Relaxed crystal structures

LaBiHfO6 (P312), relaxed in r2SCAN:
{"group": "P312", "cell": {"a": 5.523, "c": 5.16}, "sites": [["La", "1a", 0, 0, 0], ["Hf", "1d", "1/3", "2/3", 0.5], ["Bi", "1f", "2/3", "1/3", 0.5], ["O", "6l", 0.3631, 0.9982, 0.2789]]}

BiInHf2O8 (P2), relaxed in r2SCAN:
{"group": "P2", "cell": {"a": 5.257, "b": 5.797, "c": 4.962, "beta": 89.68}, "sites": [["Hf", "1a", 0, 0.06, 0], ["Hf", "1d", 0.5, 0.9384, 0.5], ["Bi", "1c", 0.5, 0.433, 0], ["In", "1b", 0, 0.5738, 0.5], ["O", "2e", 0.3183, 0.1498, 0.2288], ["O", "2e", 0.18, 0.8631, 0.7248], ["O", "2e", 0.8205, 0.3489, 0.2222], ["O", "2e", 0.6678, 0.6607, 0.7338]]}

CeBiHf10O24 (P1), relaxed in r2SCAN:
{"group": "P1", "cell": {"a": 6.879, "b": 7.354, "c": 9.61, "alpha": 93.49, "beta": 88.32, "gamma": 63.42}, "sites": [["Bi", "1a", 0.266, 0.5048, 0.0336], ["Ce", "1a", 0.7788, 0.9646, 0.0064], ["Hf", "1a", 0.2189, 0.0558, 0.9929], ["Hf", "1a", 0.5527, 0.3793, 0.653], ["Hf", "1a", 0.8824, 0.7132, 0.3272], ["Hf", "1a", 0.4505, 0.6161, 0.3449], ["Hf", "1a", 0.1157, 0.2848, 0.6733], ["Hf", "1a", 0.9214, 0.171, 0.3703], ["Hf", "1a", 0.5872, 0.8389, 0.6966], ["Hf", "1a", 0.0803, 0.8263, 0.6272], ["Hf", "1a", 0.7498, 0.5039, 0.9592], ["Hf", "1a", 0.406, 0.1582, 0.3051], ["O", "1a", 0.1497, 0.1123, 0.2077], ["O", "1a", 0.5118, 0.4322, 0.8659], ["O", "1a", 0.8196, 0.7818, 0.535], ["O", "1a", 0.8494, 0.8783, 0.7845], ["O", "1a", 0.526, 0.5516, 0.1312], ["O", "1a", 0.1803, 0.2141, 0.4638], ["O", "1a", 0.7993, 0.4765, 0.3482], ["O", "1a", 0.1424, 0.8216, 0.0029], ["O", "1a", 0.4677, 0.1441, 0.6741], ["O", "1a", 0.2032, 0.5212, 0.6564], ["O", "1a", 0.8774, 0.2048, 0.9964], ["O", "1a", 0.5308, 0.8535, 0.3273], ["O", "1a", 0.2163, 0.4963, 0.2723], ["O", "1a", 0.5399, 0.8279, 0.9171], ["O", "1a", 0.8801, 0.163, 0.5917], ["O", "1a", 0.7873, 0.506, 0.7355], ["O", "1a", 0.4338, 0.1683, 0.0829], ["O", "1a", 0.1206, 0.8376, 0.408], ["O", "1a", 0.4493, 0.6765, 0.576], ["O", "1a", 0.7759, 0.0123, 0.2557], ["O", "1a", 0.1117, 0.3438, 0.9006], ["O", "1a", 0.5503, 0.3215, 0.4243], ["O", "1a", 0.2165, 0.9905, 0.75], ["O", "1a", 0.8758, 0.6519, 0.0957]]}

CeBiHf10O24 (P1), no spin, relaxed in r2SCAN:
{"group": "P1", "cell": {"a": 13.767, "b": 7.346, "c": 9.613, "alpha": 93.57, "beta": 88.26, "gamma": 63.41}, "sites": [["Bi", "1a", 0.1313, 0.5051, 0.0366], ["Bi", "1a", 0.6338, 0.5066, 0.0297], ["Ce", "1a", 0.391, 0.9646, 0.0068], ["Ce", "1a", 0.8876, 0.9691, 0.0048], ["Hf", "1a", 0.1122, 0.0514, 0.9934], ["Hf", "1a", 0.6069, 0.0612, 0.9941], ["Hf", "1a", 0.2755, 0.3834, 0.654], ["Hf", "1a", 0.7773, 0.3751, 0.6529], ["Hf", "1a", 0.4435, 0.7095, 0.3258], ["Hf", "1a", 0.9396, 0.7169, 0.3291], ["Hf", "1a", 0.2249, 0.6193, 0.346], ["Hf", "1a", 0.7262, 0.6137, 0.3433], ["Hf", "1a", 0.059, 0.288, 0.6723], ["Hf", "1a", 0.5568, 0.2827, 0.674], ["Hf", "1a", 0.4613, 0.1705, 0.3705], ["Hf", "1a", 0.9611, 0.1715, 0.3696], ["Hf", "1a", 0.2944, 0.8413, 0.6959], ["Hf", "1a", 0.7934, 0.8368, 0.6968], ["Hf", "1a", 0.0398, 0.8302, 0.6286], ["Hf", "1a", 0.5413, 0.823, 0.6262], ["Hf", "1a", 0.3745, 0.5046, 0.9597], ["Hf", "1a", 0.8749, 0.503, 0.9595], ["Hf", "1a", 0.2046, 0.1562, 0.3059], ["Hf", "1a", 0.7021, 0.161, 0.3054], ["O", "1a", 0.0789, 0.1042, 0.2074], ["O", "1a", 0.575, 0.1115, 0.2092], ["O", "1a", 0.2508, 0.4349, 0.8711], ["O", "1a", 0.7652, 0.4161, 0.8633], ["O", "1a", 0.4113, 0.7769, 0.5345], ["O", "1a", 0.9112, 0.7809, 0.5362], ["O", "1a", 0.4241, 0.8812, 0.7833], ["O", "1a", 0.9228, 0.8862, 0.7845], ["O", "1a", 0.2554, 0.5595, 0.1295], ["O", "1a", 0.7667, 0.5553, 0.1314], ["O", "1a", 0.0897, 0.2206, 0.4632], ["O", "1a", 0.589, 0.215, 0.4637], ["O", "1a", 0.3981, 0.4767, 0.3454], ["O", "1a", 0.9018, 0.4753, 0.3458], ["O", "1a", 0.0739, 0.8105, -0.002], ["O", "1a", 0.5687, 0.8305, -0.0026], ["O", "1a", 0.2343, 0.1461, 0.6721], ["O", "1a", 0.7333, 0.1417, 0.6708], ["O", "1a", 0.1017, 0.5253, 0.6588], ["O", "1a", 0.6022, 0.5199, 0.6599], ["O", "1a", 0.4329, 0.2129, 1.0113], ["O", "1a", 0.9448, 0.2012, 0.9943], ["O", "1a", 0.2648, 0.8551, 0.3308], ["O", "1a", 0.7671, 0.8537, 0.3288], ["O", "1a", 0.1075, 0.4991, 0.2625], ["O", "1a", 0.6091, 0.4951, 0.2808], ["O", "1a", 0.2699, 0.831, 0.9169], ["O", "1a", 0.7707, 0.8263, 0.9172], ["O", "1a", 0.4386, 0.1649, 0.592], ["O", "1a", 0.9418, 0.1632, 0.5904], ["O", "1a", 0.389, 0.5074, 0.7361], ["O", "1a", 0.8984, 0.5077, 0.7366], ["O", "1a", 0.215, 0.1812, 0.082], ["O", "1a", 0.7186, 0.1597, 0.085], ["O", "1a", 0.0603, 0.8357, 0.4087], ["O", "1a", 0.5612, 0.8402, 0.4085], ["O", "1a", 0.2233, 0.6815, 0.5767], ["O", "1a", 0.7272, 0.6703, 0.5753], ["O", "1a", 0.3871, 0.0125, 0.2582], ["O", "1a", 0.8903, 0.0108, 0.2529], ["O", "1a", 0.0625, 0.3497, 0.9064], ["O", "1a", 0.5495, 0.3367, 0.8957], ["O", "1a", 0.2713, 0.3272, 0.4257], ["O", "1a", 0.7791, 0.3172, 0.4226], ["O", "1a", 0.1073, 0.9971, 0.7525], ["O", "1a", 0.6099, 0.9853, 0.7462], ["O", "1a", 0.948, 0.646, 0.0911], ["O", "1a", 0.431, 0.6575, 0.0983]]}

CeBiHf6Si8O32 (I-4), relaxed in r2SCAN:
{"group": "I-4", "cell": {"a": 9.438, "c": 12.064}, "sites": [["Bi", "2a", 0, 0, 0], ["Hf", "2b", 0, 0, 0.5], ["Ce", "2c", 0, 0.5, 0.25], ["Hf", "2d", 0, 0.5, 0.75], ["Hf", "8g", 0.2498, 0.2537, 0.8748], ["Si", "4e", 0, 0, 0.2528], ["Si", "4f", 0, 0.5, 0.9966], ["Si", "8g", 0.2579, 0.2486, 0.1249], ["O", "8g", 0.1646, 0.1667, 0.0311], ["O", "8g", 0.1551, 0.1549, 0.5368], ["O", "8g", 0.1674, 0.6651, 0.2826], ["O", "8g", 0.153, 0.6547, 0.787], ["O", "8g", 0.0938, 0.0956, 0.8328], ["O", "8g", 0.4075, 0.4086, 0.8418], ["O", "8g", 0.4064, 0.0955, 0.9181], ["O", "8g", 0.0931, 0.4086, 0.9082]]}

CeBiHf6Si8O32 (I-42m), relaxed in r2SCAN:
{"group": "I-42m", "cell": {"a": 9.433, "c": 12.065}, "sites": [["Bi", "2a", 0, 0, 0], ["Ce", "2b", 0, 0, 0.5], ["Hf", "4d", 0, 0.5, 0.25], ["Hf", "8i", 0.2498, 0.2498, 0.8747], ["Si", "4e", 0, 0, 0.2493], ["Si", "4c", 0, 0.5, 0], ["Si", "8i", 0.2483, 0.2483, 0.1277], ["O", "8i", 0.1617, 0.1617, 0.0329], ["O", "8i", 0.1636, 0.1636, 0.5349], ["O", "16j", 0.1585, 0.6569, 0.2845], ["O", "8i", 0.0955, 0.0955, 0.8342], ["O", "8i", 0.4048, 0.4048, 0.8332], ["O", "16j", 0.4087, 0.0917, 0.9096]]}

CeBiHf10O24 (P1), relaxed in r2SCAN:
{"group": "P1", "cell": {"a": 13.767, "b": 7.346, "c": 9.613, "alpha": 93.56, "beta": 88.26, "gamma": 63.41}, "sites": [["Bi", "1a", 0.1313, 0.5051, 0.0366], ["Bi", "1a", 0.6338, 0.5066, 0.0297], ["Ce", "1a", 0.391, 0.9646, 0.0068], ["Ce", "1a", 0.8876, 0.9691, 0.0048], ["Hf", "1a", 0.1122, 0.0514, 0.9934], ["Hf", "1a", 0.6069, 0.0612, 0.9941], ["Hf", "1a", 0.2755, 0.3834, 0.654], ["Hf", "1a", 0.7773, 0.3751, 0.6529], ["Hf", "1a", 0.4435, 0.7095, 0.3258], ["Hf", "1a", 0.9396, 0.7169, 0.3291], ["Hf", "1a", 0.2249, 0.6193, 0.346], ["Hf", "1a", 0.7262, 0.6137, 0.3433], ["Hf", "1a", 0.059, 0.288, 0.6723], ["Hf", "1a", 0.5568, 0.2828, 0.674], ["Hf", "1a", 0.4613, 0.1705, 0.3705], ["Hf", "1a", 0.9611, 0.1715, 0.3696], ["Hf", "1a", 0.2944, 0.8413, 0.6959], ["Hf", "1a", 0.7934, 0.8368, 0.6968], ["Hf", "1a", 0.0398, 0.8302, 0.6286], ["Hf", "1a", 0.5413, 0.823, 0.6262], ["Hf", "1a", 0.3745, 0.5046, 0.9597], ["Hf", "1a", 0.8749, 0.503, 0.9595], ["Hf", "1a", 0.2046, 0.1562, 0.3059], ["Hf", "1a", 0.7021, 0.161, 0.3054], ["O", "1a", 0.0789, 0.1043, 0.2074], ["O", "1a", 0.575, 0.1115, 0.2092], ["O", "1a", 0.2508, 0.435, 0.8711], ["O", "1a", 0.7652, 0.4161, 0.8633], ["O", "1a", 0.4113, 0.7769, 0.5345], ["O", "1a", 0.9112, 0.7809, 0.5362], ["O", "1a", 0.4241, 0.8812, 0.7834], ["O", "1a", 0.9229, 0.8862, 0.7845], ["O", "1a", 0.2554, 0.5595, 0.1295], ["O", "1a", 0.7667, 0.5553, 0.1314], ["O", "1a", 0.0897, 0.2206, 0.4632], ["O", "1a", 0.589, 0.215, 0.4637], ["O", "1a", 0.3981, 0.4767, 0.3454], ["O", "1a", 0.9018, 0.4753, 0.3459], ["O", "1a", 0.0739, 0.8105, 0.998], ["O", "1a", 0.5687, 0.8305, 0.9974], ["O", "1a", 0.2343, 0.1461, 0.6721], ["O", "1a", 0.7333, 0.1417, 0.6708], ["O", "1a", 0.1017, 0.5253, 0.6588], ["O", "1a", 0.6022, 0.5199, 0.6599], ["O", "1a", 0.4329, 0.2129, 0.0113], ["O", "1a", 0.9448, 0.2012, 0.9943], ["O", "1a", 0.2648, 0.8551, 0.3308], ["O", "1a", 0.7671, 0.8537, 0.3288], ["O", "1a", 0.1075, 0.4991, 0.2625], ["O", "1a", 0.6091, 0.4951, 0.2808], ["O", "1a", 0.2699, 0.831, 0.9169], ["O", "1a", 0.7707, 0.8263, 0.9172], ["O", "1a", 0.4386, 0.1649, 0.592], ["O", "1a", 0.9418, 0.1632, 0.5904], ["O", "1a", 0.389, 0.5074, 0.7361], ["O", "1a", 0.8984, 0.5077, 0.7366], ["O", "1a", 0.215, 0.1812, 0.082], ["O", "1a", 0.7186, 0.1597, 0.085], ["O", "1a", 0.0603, 0.8357, 0.4087], ["O", "1a", 0.5612, 0.8402, 0.4085], ["O", "1a", 0.2233, 0.6815, 0.5767], ["O", "1a", 0.7272, 0.6703, 0.5753], ["O", "1a", 0.3871, 0.0125, 0.2582], ["O", "1a", 0.8903, 0.0108, 0.2529], ["O", "1a", 0.0625, 0.3497, 0.9064], ["O", "1a", 0.5495, 0.3367, 0.8957], ["O", "1a", 0.2713, 0.3272, 0.4257], ["O", "1a", 0.7791, 0.3172, 0.4226], ["O", "1a", 0.1073, 0.9971, 0.7525], ["O", "1a", 0.6099, 0.9853, 0.7462], ["O", "1a", 0.948, 0.6461, 0.0911], ["O", "1a", 0.431, 0.6575, 0.0983]]}

CeBiHf6Si8O32 (Cm), relaxed in r2SCAN:
{"group": "Cm", "cell": {"a": 13.35, "b": 13.343, "c": 8.985, "beta": 137.82}, "sites": [["Bi", "2a", -0.0023, 0, 0.0002], ["Ce", "2a", 0.127, 0, 0.7511], ["Hf", "2a", 0.5013, 0, 0], ["Hf", "2a", 0.6234, 0, 0.75], ["Hf", "4b", 0.4997, 0.2482, 0.5004], ["Hf", "4b", 0.1253, 0.2517, 0.2511], ["Si", "2a", 0.2562, 0, 0.5027], ["Si", "2a", 0.7403, 0, 0.4914], ["Si", "4b", 0.7514, 0.2453, 0.0034], ["Si", "2a", 0.3832, 0, 0.2603], ["Si", "2a", 0.8694, 0, 0.2469], ["Si", "4b", 0.3733, 0.2468, 0.7474], ["O", "2a", 0.2034, 0, 0.0821], ["O", "2a", 0.8648, 0, 0.061], ["O", "4b", 0.9679, 0.1659, 0.9376], ["O", "2a", 0.6901, 0, 0.0715], ["O", "2a", 0.3927, 0, 0.0906], ["O", "4b", 0.4634, 0.1555, 0.9264], ["O", "4b", 0.6927, 0.2486, 0.5695], ["O", "4b", 0.3762, 0.2501, 0.5695], ["O", "4b", 0.4571, 0.4051, 0.4149], ["O", "4b", 0.4661, 0.0928, 0.434], ["O", "2a", 0.9204, 0, 0.6686], ["O", "2a", 0.2596, 0, 0.6871], ["O", "4b", 0.1585, 0.1666, 0.8162], ["O", "2a", 0.4355, 0, 0.6793], ["O", "2a", 0.7315, 0, 0.6616], ["O", "4b", 0.6609, 0.1543, 0.8243], ["O", "4b", 0.9322, 0.2508, 0.1817], ["O", "4b", 0.2486, 0.2506, 0.1817], ["O", "4b", 0.1578, 0.4076, 0.316], ["O", "4b", 0.1668, 0.095, 0.3335]]}

CeBiHf6Si8O32 (I-4), relaxed in r2SCAN:
{"group": "I-4", "cell": {"a": 6.732, "c": 21.358}, "sites": [["Bi", "2a", 0, 0, 0], ["Hf", "2b", 0, 0, 0.5], ["Ce", "2c", 0, 0.5, 0.25], ["Hf", "2d", 0, 0.5, 0.75], ["Hf", "8g", 0.2512, 0.2482, 0.1251], ["Si", "4e", 0, 0, 0.2488], ["Si", "4f", 0, 0.5, -0.0002], ["Si", "8g", 0.2503, 0.2444, 0.3755], ["O", "8g", 0.3015, 0.0518, 0.0425], ["O", "8g", 0.2917, 0.0546, 0.5369], ["O", "8g", 0.3022, 0.5541, 0.2926], ["O", "8g", 0.292, 0.5543, 0.7866], ["O", "8g", 0.5387, 0.3042, 0.0862], ["O", "8g", 0.9579, 0.2079, 0.0888], ["O", "8g", 0.3077, 0.9562, 0.1631], ["O", "8g", 0.2103, 0.5398, 0.1612]]}
